Relaxed structures: P21/m Ir4Si5(001) on Fm-3m Au(100)

4 cells of Ir4Si5(001) on 10 of Au(100), with [100] along [011]; the film is strained by +0.6% and −1.3% in the plane and +0.3% along its normal. The learned potential PET-MAD placed the film on the substrate, for up to three pairs of terminations. DFT then relaxed up to 6 Å on each side of the interface, with the rest of the substrate held and the rest of the film rigid, and the same atoms of each slab alone.

The interface (60 Au, 32 Ir and 40 Si atoms), relaxed in r2SCAN+rVV10:
132
Lattice="5.8147 0 0 0 14.5368 0 0 0 38.4" pbc="T T F"
Au 1.456 1.448 7.696
Au 4.364 1.448 7.696
Au 1.456 4.355 7.696
Au 4.364 4.355 7.696
Au 1.456 7.262 7.696
Au 4.364 7.262 7.696
Au 1.456 10.17 7.696
Au 4.364 10.17 7.696
Au 1.456 13.077 7.696
Au 4.364 13.077 7.696
Au 0.001 2.9 9.733
Au 2.908 2.9 9.733
Au 0.001 5.807 9.733
Au 2.908 5.807 9.733
Au 0.001 8.715 9.733
Au 2.908 8.715 9.733
Au 0.001 11.622 9.733
Au 2.908 11.622 9.733
Au 0.001 14.529 9.733
Au 2.908 14.529 9.733
Au 1.46 1.457 11.801
Au 4.368 1.457 11.801
Au 1.46 4.364 11.801
Au 4.368 4.364 11.801
Au 1.46 7.271 11.801
Au 4.368 7.271 11.801
Au 1.46 10.179 11.801
Au 4.368 10.179 11.801
Au 1.46 13.086 11.801
Au 4.368 13.086 11.801
Au 2.91 2.998 13.788
Au 2.901 11.54 13.848
Au 0.019 14.492 13.843
Au 2.908 14.456 13.782
Au 0.018 2.963 13.851
Au 0.008 5.857 13.867
Au 2.905 5.91 13.853
Au 2.874 8.726 13.907
Au 5.792 8.72 13.882
Au 0.005 11.591 13.858
Au 4.268 1.451 15.669
Au 1.571 1.453 15.763
Au 1.54 4.444 15.9
Au 4.312 4.499 15.895
Au 1.529 13.004 15.889
Au 4.312 12.964 15.874
Au 1.374 7.281 16.021
Au 4.343 7.309 15.993
Au 1.356 10.17 16.013
Au 4.343 10.15 15.983
Au 5.779 0.1 17.524
Au 5.774 2.793 17.516
Au 2.925 5.94 18.133
Au 0.035 8.689 18.14
Au 2.847 8.778 18.051
Au 2.919 11.598 18.104
Au 2.705 0.013 18.243
Au 2.697 2.952 18.246
Au 0.157 5.43 18.179
Au 0.132 11.986 18.172
Si 4.762 6.943 19.523
Si 4.73 10.44 19.479
Si 4.839 3.176 19.609
Si 4.848 14.228 19.616
Si 1.736 1.435 20.287
Si 1.773 5.04 20.288
Si 1.795 8.696 20.334
Si 1.774 12.355 20.292
Ir 5.334 5.055 21.035
Ir 3.024 10.546 21.047
Ir 5.333 12.328 21.022
Ir 5.338 1.438 21.124
Ir 3.001 3.229 21.069
Ir 3.02 6.846 21.052
Ir 5.341 8.705 21.056
Ir 3.001 14.172 21.063
Si 0.8 3.261 22.101
Si 0.802 6.871 22.061
Si 0.81 10.527 22.059
Si 0.791 14.134 22.087
Si 3.72 1.428 22.939
Si 3.741 5.063 22.883
Si 3.733 8.699 22.887
Si 3.742 12.332 22.872
Ir 0.157 1.427 23.838
Ir 2.473 3.264 23.81
Ir 0.163 5.075 23.802
Ir 2.47 6.88 23.795
Ir 0.161 8.699 23.802
Ir 2.469 10.518 23.796
Ir 0.162 12.323 23.797
Ir 2.47 14.128 23.803
Si 4.715 3.255 24.71
Si 4.705 6.887 24.702
Si 4.705 10.511 24.7
Si 4.71 14.138 24.709
Si 1.86 1.43 25.501
Si 1.86 5.064 25.501
Si 1.86 8.698 25.501
Si 1.86 12.332 25.501
Ir 5.397 1.426 26.602
Ir 3.128 3.25 26.56
Ir 5.397 5.061 26.602
Ir 3.128 6.884 26.56
Ir 5.397 8.695 26.602
Ir 3.128 10.518 26.56
Ir 5.397 12.329 26.602
Ir 3.128 14.152 26.56
Si 0.875 3.246 27.178
Si 0.875 6.88 27.178
Si 0.875 10.514 27.178
Si 0.875 14.148 27.178
Si 3.535 1.433 28.192
Si 3.535 5.067 28.192
Si 3.535 8.701 28.192
Si 3.535 12.335 28.192
Si 0.373 1.429 28.944
Si 0.373 5.063 28.944
Si 0.373 8.697 28.944
Si 0.373 12.331 28.944
Ir 1.889 3.246 29.293
Ir 1.889 6.88 29.293
Ir 1.889 10.514 29.293
Ir 1.889 14.148 29.293
Ir 4.333 1.434 30.362
Ir 4.333 5.069 30.362
Ir 4.333 8.703 30.362
Ir 4.333 12.337 30.362
Si 5.748 3.252 30.709
Si 5.748 6.886 30.709
Si 5.748 10.52 30.709
Si 5.748 14.155 30.709

The strained slab of P21/m Ir4Si5(001) alone (32 Ir and 40 Si atoms), relaxed in r2SCAN+rVV10:
72
Lattice="5.8147 0 0 0 14.5368 0 0 0 25.6" pbc="T T F"
Si 4.84 3.246 7.282
Si 4.84 6.88 7.281
Si 4.84 10.514 7.282
Si 4.839 14.149 7.28
Si 1.79 1.43 8.092
Si 1.79 5.065 8.092
Si 1.79 8.699 8.093
Si 1.79 12.333 8.092
Ir 5.337 1.428 8.69
Ir 5.336 5.063 8.69
Ir 5.337 8.697 8.69
Ir 5.337 12.332 8.69
Ir 3.024 3.248 8.755
Ir 3.024 6.882 8.755
Ir 3.024 10.517 8.755
Ir 3.024 14.15 8.755
Si 0.798 3.246 9.778
Si 0.798 6.88 9.778
Si 0.798 10.515 9.778
Si 0.798 14.149 9.778
Si 3.724 1.429 10.562
Si 3.724 5.063 10.562
Si 3.724 8.698 10.562
Si 3.724 12.332 10.562
Ir 0.145 1.43 11.48
Ir 2.458 3.246 11.495
Ir 0.146 5.064 11.48
Ir 2.458 6.88 11.495
Ir 0.145 8.698 11.48
Ir 2.458 10.515 11.495
Ir 0.145 12.332 11.48
Ir 2.458 14.149 11.495
Si 4.696 3.247 12.384
Si 4.696 6.881 12.384
Si 4.696 10.515 12.384
Si 4.696 14.149 12.384
Si 1.85 1.43 13.18
Si 1.85 5.064 13.18
Si 1.85 8.698 13.18
Si 1.85 12.333 13.18
Ir 3.117 3.25 14.239
Ir 3.117 6.884 14.239
Ir 3.117 10.518 14.239
Ir 3.117 14.152 14.239
Ir 5.386 1.427 14.281
Ir 5.386 5.061 14.281
Ir 5.386 8.695 14.281
Ir 5.386 12.329 14.281
Si 0.864 3.246 14.857
Si 0.864 6.88 14.857
Si 0.864 10.514 14.857
Si 0.864 14.148 14.857
Si 3.524 1.433 15.871
Si 3.524 5.067 15.871
Si 3.524 8.701 15.871
Si 3.524 12.335 15.871
Si 0.362 1.429 16.623
Si 0.362 5.063 16.623
Si 0.362 8.697 16.623
Si 0.362 12.332 16.623
Ir 1.879 3.246 16.972
Ir 1.879 6.88 16.972
Ir 1.879 10.514 16.972
Ir 1.879 14.149 16.972
Ir 4.322 1.435 18.041
Ir 4.322 5.069 18.041
Ir 4.322 8.703 18.041
Ir 4.322 12.337 18.041
Si 5.738 3.252 18.387
Si 5.738 6.886 18.387
Si 5.738 10.521 18.387
Si 5.738 14.155 18.387

The interface (60 Au, 32 Ir and 40 Si atoms), relaxed in r2SCAN+rVV10:
132
Lattice="5.8147 0 0 0 14.5368 0 0 0 38.4" pbc="T T F"
Au 1.456 1.448 7.525
Au 4.364 1.448 7.525
Au 1.456 4.355 7.525
Au 4.364 4.355 7.525
Au 1.456 7.262 7.525
Au 4.364 7.262 7.525
Au 1.456 10.17 7.525
Au 4.364 10.17 7.525
Au 1.456 13.077 7.525
Au 4.364 13.077 7.525
Au 0.001 2.9 9.562
Au 2.908 2.9 9.562
Au 0.001 5.807 9.562
Au 2.908 5.807 9.562
Au 0.001 8.715 9.562
Au 2.908 8.715 9.562
Au 0.001 11.622 9.562
Au 2.908 11.622 9.562
Au 0.001 14.529 9.562
Au 2.908 14.529 9.562
Au 1.46 1.457 11.629
Au 4.368 1.457 11.629
Au 1.46 4.364 11.629
Au 4.368 4.364 11.629
Au 1.46 7.271 11.629
Au 4.368 7.271 11.629
Au 1.46 10.179 11.629
Au 4.368 10.179 11.629
Au 1.46 13.086 11.629
Au 4.368 13.086 11.629
Au 5.8 0.002 13.644
Au 5.796 2.912 13.647
Au 0.021 5.824 13.641
Au 0.025 11.627 13.642
Au 2.885 0 13.682
Au 2.885 2.916 13.681
Au 2.91 5.829 13.695
Au 0.048 8.728 13.655
Au 2.917 8.729 13.697
Au 2.908 11.624 13.695
Au 4.48 10.205 15.641
Au 1.317 1.452 15.679
Au 4.321 1.46 15.724
Au 4.411 4.317 15.708
Au 1.365 4.42 15.7
Au 4.485 7.236 15.655
Au 1.372 13.02 15.712
Au 4.424 13.142 15.696
Au 1.405 7.333 15.81
Au 1.395 10.136 15.851
Au 2.966 5.827 17.512
Au 3.026 11.631 17.517
Au 2.684 2.918 17.625
Au 3.223 8.724 17.574
Au 2.707 14.53 17.608
Au 5.716 0.069 18.037
Au 5.695 2.831 17.991
Au 5.788 5.644 18.341
Au 0.123 8.686 18.335
Au 5.812 11.772 18.347
Si 2.712 1.413 19.672
Si 2.345 5.067 19.685
Si 2.263 8.679 19.744
Si 2.315 12.28 19.694
Ir 3.962 3.387 20.018
Ir 3.8 6.913 19.98
Ir 3.793 10.455 19.981
Ir 3.943 13.958 20.01
Ir 0.672 1.415 20.906
Ir 0.453 4.999 21.094
Ir 0.346 8.674 21.141
Ir 0.427 12.346 21.108
Si 2.039 14.107 21.448
Si 2.055 3.247 21.453
Si 1.939 6.861 21.483
Si 1.933 10.492 21.488
Si 4.523 6.858 22.197
Si 4.521 10.497 22.197
Si 4.563 14.117 22.241
Si 4.571 3.239 22.251
Si 1.385 1.411 23.144
Si 1.411 5.026 23.232
Si 1.401 8.676 23.241
Si 1.41 12.329 23.236
Ir 4.973 1.407 23.797
Ir 2.69 3.203 23.808
Ir 4.973 5.059 23.833
Ir 2.686 6.856 23.804
Ir 4.968 8.678 23.837
Ir 2.685 10.498 23.805
Ir 4.972 12.299 23.835
Ir 2.688 14.153 23.804
Si 0.44 3.228 24.912
Si 0.44 6.862 24.912
Si 0.44 10.496 24.912
Si 0.44 14.131 24.912
Si 3.424 1.394 25.693
Si 3.424 5.028 25.693
Si 3.424 8.663 25.693
Si 3.424 12.297 25.693
Ir 5.672 1.403 26.57
Ir 2.164 3.214 26.599
Ir 5.672 5.037 26.57
Ir 2.164 6.849 26.599
Ir 5.672 8.671 26.57
Ir 2.164 10.483 26.599
Ir 5.672 12.306 26.57
Ir 2.164 14.117 26.599
Si 4.409 3.219 27.506
Si 4.409 6.853 27.506
Si 4.409 10.487 27.506
Si 4.409 14.121 27.506
Si 1.539 1.4 28.308
Si 1.539 5.035 28.308
Si 1.539 8.669 28.308
Si 1.539 12.303 28.308
Ir 5.075 1.396 29.308
Ir 5.075 5.03 29.308
Ir 5.075 8.664 29.308
Ir 5.075 12.299 29.308
Ir 2.791 3.218 29.385
Ir 2.791 6.852 29.385
Ir 2.791 10.486 29.385
Ir 2.791 14.12 29.385
Si 0.514 3.216 29.962
Si 0.514 6.85 29.962
Si 0.514 10.484 29.962
Si 0.514 14.118 29.962
Si 3.311 1.402 30.862
Si 3.311 5.036 30.862
Si 3.311 8.67 30.862
Si 3.311 12.304 30.862

The strained slab of P21/m Ir4Si5(001) alone (32 Ir and 40 Si atoms), relaxed in r2SCAN+rVV10:
72
Lattice="5.8147 0 0 0 14.5368 0 0 0 25.6" pbc="T T F"
Si 2.07 1.407 7.108
Si 2.07 8.675 7.108
Si 2.653 5.041 7.377
Si 2.653 12.309 7.377
Ir 3.738 2.975 7.611
Ir 3.738 7.107 7.611
Ir 3.738 10.243 7.611
Ir 3.738 14.375 7.611
Ir 0.281 1.407 8.687
Ir 0.534 5.04 8.675
Ir 0.281 8.675 8.687
Ir 0.534 12.309 8.675
Si 1.908 3.167 9.023
Si 1.907 6.914 9.023
Si 1.908 10.436 9.023
Si 1.907 14.183 9.023
Si 4.557 3.23 9.772
Si 4.556 6.853 9.771
Si 4.557 10.499 9.772
Si 4.556 14.121 9.772
Si 1.383 1.407 10.79
Si 1.419 5.041 10.797
Si 1.383 8.675 10.79
Si 1.419 12.309 10.797
Ir 4.966 1.407 11.42
Ir 2.686 3.214 11.363
Ir 4.967 5.042 11.385
Ir 2.686 6.868 11.363
Ir 4.966 8.676 11.42
Ir 2.686 10.483 11.363
Ir 4.967 12.31 11.385
Ir 2.686 14.136 11.363
Si 0.433 3.226 12.483
Si 0.433 6.86 12.483
Si 0.433 10.494 12.483
Si 0.433 14.128 12.483
Si 3.417 1.392 13.263
Si 3.417 5.026 13.263
Si 3.417 8.66 13.263
Si 3.417 12.295 13.263
Ir 5.666 1.401 14.141
Ir 5.666 5.035 14.141
Ir 5.666 8.669 14.141
Ir 5.666 12.303 14.141
Ir 2.157 3.212 14.169
Ir 2.157 6.846 14.169
Ir 2.157 10.481 14.169
Ir 2.157 14.115 14.169
Si 4.402 3.217 15.077
Si 4.402 6.851 15.077
Si 4.402 10.485 15.077
Si 4.402 14.119 15.077
Si 1.533 1.398 15.879
Si 1.533 5.032 15.879
Si 1.533 8.667 15.879
Si 1.533 12.301 15.879
Ir 5.069 1.394 16.878
Ir 5.069 5.028 16.878
Ir 5.069 8.662 16.878
Ir 5.069 12.296 16.878
Ir 2.784 3.216 16.955
Ir 2.784 6.85 16.955
Ir 2.784 10.484 16.955
Ir 2.784 14.118 16.955
Si 0.508 3.214 17.533
Si 0.508 6.848 17.533
Si 0.508 10.482 17.533
Si 0.508 14.116 17.533
Si 3.305 1.4 18.432
Si 3.305 5.034 18.432
Si 3.305 8.668 18.432
Si 3.305 12.302 18.432

The interface (60 Au, 32 Ir and 40 Si atoms), relaxed in r2SCAN+rVV10:
132
Lattice="5.8147 0 0 0 14.5368 0 0 0 36" pbc="T T F"
Au 1.456 1.448 6.524
Au 4.364 1.448 6.524
Au 1.456 4.355 6.524
Au 4.364 4.355 6.524
Au 1.456 7.262 6.524
Au 4.364 7.262 6.524
Au 1.456 10.17 6.524
Au 4.364 10.17 6.524
Au 1.456 13.077 6.524
Au 4.364 13.077 6.524
Au 0.001 2.9 8.56
Au 2.908 2.9 8.56
Au 0.001 5.807 8.56
Au 2.908 5.807 8.56
Au 0.001 8.715 8.56
Au 2.908 8.715 8.56
Au 0.001 11.622 8.56
Au 2.908 11.622 8.56
Au 0.001 14.529 8.56
Au 2.908 14.529 8.56
Au 1.46 1.457 10.628
Au 4.368 1.457 10.628
Au 1.46 4.364 10.628
Au 4.368 4.364 10.628
Au 1.46 7.271 10.628
Au 4.368 7.271 10.628
Au 1.46 10.179 10.628
Au 4.368 10.179 10.628
Au 1.46 13.086 10.628
Au 4.368 13.086 10.628
Au 0.023 5.79 12.622
Au 2.948 5.782 12.641
Au 0.023 8.75 12.619
Au 2.95 8.754 12.635
Au 2.888 0.009 12.748
Au 5.748 0.009 12.72
Au 2.91 2.858 12.701
Au 5.79 2.869 12.662
Au 2.915 11.694 12.692
Au 5.792 11.681 12.656
Au 1.413 4.385 14.649
Au 1.546 7.271 14.61
Au 4.464 7.27 14.582
Au 1.427 10.17 14.619
Au 1.296 1.487 14.749
Au 4.409 4.256 14.725
Au 4.409 10.289 14.71
Au 1.3 13.065 14.738
Au 4.34 1.41 14.978
Au 4.345 13.135 14.973
Au 2.681 3.041 16.646
Au 3.144 5.878 16.645
Au 0.123 8.682 16.647
Au 2.679 11.499 16.632
Au 0.098 5.907 16.694
Au 3.171 8.671 16.657
Au 2.483 14.533 16.724
Au 5.465 3.184 17.449
Au 5.418 14.53 17.419
Au 5.448 11.37 17.454
Ir 1.743 1.751 18.829
Ir 1.696 5.28 18.794
Ir 1.689 9.216 18.796
Ir 1.742 12.758 18.828
Si 3.128 7.251 18.857
Si 3.416 3.534 18.991
Si 3.407 10.97 18.983
Si 3.429 14.521 19.013
Si 0.342 7.246 19.589
Si 0.294 3.568 19.824
Si 0.292 10.935 19.82
Si 0.3 14.522 19.798
Si 2.953 5.409 20.74
Si 2.951 9.093 20.739
Si 2.957 1.789 20.813
Si 2.956 12.714 20.811
Ir 4.257 7.251 21.083
Ir 4.253 3.616 21.319
Ir 4.251 10.886 21.315
Ir 4.263 14.52 21.33
Ir 0.707 5.463 21.438
Ir 0.706 9.039 21.438
Ir 0.707 1.788 21.456
Ir 0.706 12.714 21.455
Si 2.028 7.252 22.423
Si 1.979 3.634 22.462
Si 1.978 10.869 22.461
Si 2.002 14.519 22.481
Si 4.957 1.801 23.276
Si 4.96 5.44 23.253
Si 4.959 9.06 23.253
Si 4.957 12.698 23.275
Ir 3.698 3.615 24.136
Ir 3.698 7.249 24.136
Ir 3.698 10.883 24.136
Ir 3.698 14.517 24.136
Ir 1.384 1.804 24.154
Ir 1.384 5.438 24.154
Ir 1.384 9.073 24.154
Ir 1.384 12.707 24.154
Si 0.116 3.619 25.053
Si 0.116 7.253 25.053
Si 0.116 10.887 25.053
Si 0.116 14.521 25.053
Si 3.101 1.8 25.866
Si 3.101 5.434 25.866
Si 3.101 9.068 25.866
Si 3.101 12.703 25.866
Ir 0.786 1.796 26.903
Ir 4.357 3.618 26.883
Ir 0.786 5.43 26.903
Ir 4.357 7.253 26.883
Ir 0.786 9.064 26.903
Ir 4.357 10.887 26.883
Ir 0.786 12.698 26.903
Ir 4.357 14.521 26.883
Si 2.063 3.615 27.487
Si 2.063 7.249 27.487
Si 2.063 10.883 27.487
Si 2.063 14.517 27.487
Si 4.866 1.804 28.667
Si 4.866 5.438 28.667
Si 4.866 9.072 28.667
Si 4.866 12.706 28.667
Si 1.573 1.8 29.369
Ir 3.12 3.619 29.449
Si 1.573 5.434 29.369
Ir 3.12 7.253 29.449
Si 1.573 9.069 29.369
Ir 3.12 10.888 29.449
Si 1.573 12.703 29.369
Ir 3.12 14.522 29.449

The strained slab of P21/m Ir4Si5(001) alone (32 Ir and 40 Si atoms), relaxed in r2SCAN+rVV10:
72
Lattice="5.8147 0 0 0 14.5368 0 0 0 24" pbc="T T F"
Ir 1.834 1.784 6.691
Ir 1.834 5.436 6.691
Ir 1.834 9.052 6.691
Ir 1.834 12.704 6.691
Si 3.315 3.61 6.826
Si 3.363 7.244 6.819
Si 3.315 10.878 6.826
Si 3.363 14.512 6.819
Si 0.297 3.61 7.525
Si 0.259 7.244 7.505
Si 0.297 10.878 7.525
Si 0.259 14.513 7.505
Si 2.974 1.786 8.648
Si 2.974 5.434 8.648
Si 2.974 9.055 8.648
Si 2.974 12.702 8.648
Ir 4.273 3.61 9.142
Ir 4.273 10.878 9.142
Ir 4.276 7.244 9.171
Ir 4.276 14.512 9.171
Ir 0.711 1.787 9.307
Ir 0.711 5.432 9.306
Ir 0.711 9.056 9.307
Ir 0.711 12.7 9.306
Si 1.998 3.61 10.298
Si 2.002 7.244 10.302
Si 1.999 10.878 10.298
Si 2.002 14.512 10.302
Si 4.977 1.793 11.112
Si 4.977 5.425 11.112
Si 4.977 9.061 11.112
Si 4.977 12.693 11.112
Ir 1.403 1.798 12.008
Ir 3.717 3.608 11.99
Ir 1.403 5.432 12.008
Ir 3.717 7.243 11.99
Ir 1.403 9.066 12.008
Ir 3.717 10.877 11.99
Ir 1.403 12.7 12.008
Ir 3.717 14.511 11.99
Si 0.134 3.612 12.908
Si 0.134 7.247 12.908
Si 0.134 10.881 12.908
Si 0.134 14.515 12.908
Si 3.12 1.794 13.72
Si 3.12 5.428 13.72
Si 3.12 9.062 13.72
Si 3.12 12.696 13.72
Ir 4.376 3.612 14.737
Ir 4.376 7.246 14.737
Ir 4.376 10.88 14.737
Ir 4.376 14.514 14.737
Ir 0.805 1.789 14.757
Ir 0.805 5.424 14.757
Ir 0.805 9.058 14.757
Ir 0.805 12.692 14.757
Si 2.082 3.608 15.341
Si 2.082 7.243 15.341
Si 2.082 10.877 15.341
Si 2.082 14.511 15.341
Si 4.884 1.797 16.521
Si 4.884 5.431 16.521
Si 4.884 9.065 16.521
Si 4.884 12.7 16.521
Si 1.592 1.794 17.223
Si 1.592 5.428 17.223
Si 1.592 9.062 17.223
Si 1.592 12.696 17.223
Ir 3.139 3.613 17.303
Ir 3.139 7.247 17.303
Ir 3.139 10.881 17.303
Ir 3.139 14.515 17.303
